Relaxed crystal structures

AlSiCN (P3m1), relaxed in r2SCAN:
{"group": "P3m1", "cell": {"a": 3.087, "c": 10.057}, "sites": [["Al", "1b", "1/3", "2/3", 0], ["N", "1b", "1/3", "2/3", 0.1847], ["Al", "1c", "2/3", "1/3", 0.2511], ["C", "1c", "2/3", "1/3", 0.45], ["Si", "1b", "1/3", "2/3", 0.5065], ["C", "1b", "1/3", "2/3", 0.7003], ["Si", "1c", "2/3", "1/3", 0.7561], ["N", "1c", "2/3", "1/3", 0.9359]]}

AlSi2C2N (P3m1), relaxed in r2SCAN:
{"group": "P3m1", "cell": {"a": 3.081, "c": 15.121}, "sites": [["Al", "1b", "1/3", "2/3", 0], ["N", "1b", "1/3", "2/3", 0.1218], ["Al", "1c", "2/3", "1/3", 0.1677], ["C", "1c", "2/3", "1/3", 0.2989], ["Si", "1b", "1/3", "2/3", 0.3376], ["C", "1b", "1/3", "2/3", 0.4653], ["Si", "1c", "2/3", "1/3", 0.5042], ["C", "1c", "2/3", "1/3", 0.6319], ["Si", "1b", "1/3", "2/3", 0.6707], ["C", "1b", "1/3", "2/3", 0.7985], ["Si", "1c", "2/3", "1/3", 0.8369], ["N", "1c", "2/3", "1/3", 0.9555]]}

WSi2N4 (R3m), relaxed in r2SCAN:
{"group": "R3m", "cell": {"a": 2.896, "c": 30.601}, "sites": [["W", "3a", 0, 0, 0], ["N", "3a", 0, 0, 0.3742], ["N", "3a", 0, 0, 0.2924], ["Si", "3a", 0, 0, 0.4309], ["Si", "3a", 0, 0, 0.2358], ["N", "3a", 0, 0, 0.7803], ["N", "3a", 0, 0, 0.553]]}

GeWSiN4 (R3m), relaxed in r2SCAN:
{"group": "R3m", "cell": {"a": 2.939, "c": 31.096}, "sites": [["W", "3a", 0, 0, 0], ["N", "3a", 0, 0, 0.7064], ["N", "3a", 0, 0, 0.6265], ["Ge", "3a", 0, 0, 0.7663], ["Si", "3a", 0, 0, 0.5701], ["N", "3a", 0, 0, 0.1205], ["N", "3a", 0, 0, 0.888]]}

WSi2N4 (R-3m), relaxed in r2SCAN:
{"group": "R-3m", "cell": {"a": 2.896, "c": 61.363}, "sites": [["W", "6c", 0, 0, 0.0821], ["N", "6c", 0, 0, 0.4358], ["N", "6c", 0, 0, 0.395], ["Si", "6c", 0, 0, 0.4641], ["Si", "6c", 0, 0, 0.3668], ["N", "6c", 0, 0, 0.8054], ["N", "6c", 0, 0, 0.6921]]}

WSi2N4 (P21/m), relaxed in r2SCAN:
{"group": "P2_1/m", "cell": {"a": 5.066, "b": 2.9, "c": 10.024, "beta": 89.6}, "sites": [["W", "2e", 0.2167, 0.25, 0.002], ["N", "2e", 0.5817, 0.25, 0.1146], ["N", "2e", 0.0906, 0.75, 0.1357], ["Si", "2e", 0.5881, 0.25, 0.2899], ["Si", "2e", 0.0883, 0.75, 0.3068], ["N", "2e", 0.9157, 0.25, 0.3497], ["N", "2e", 0.4246, 0.75, 0.3437]]}
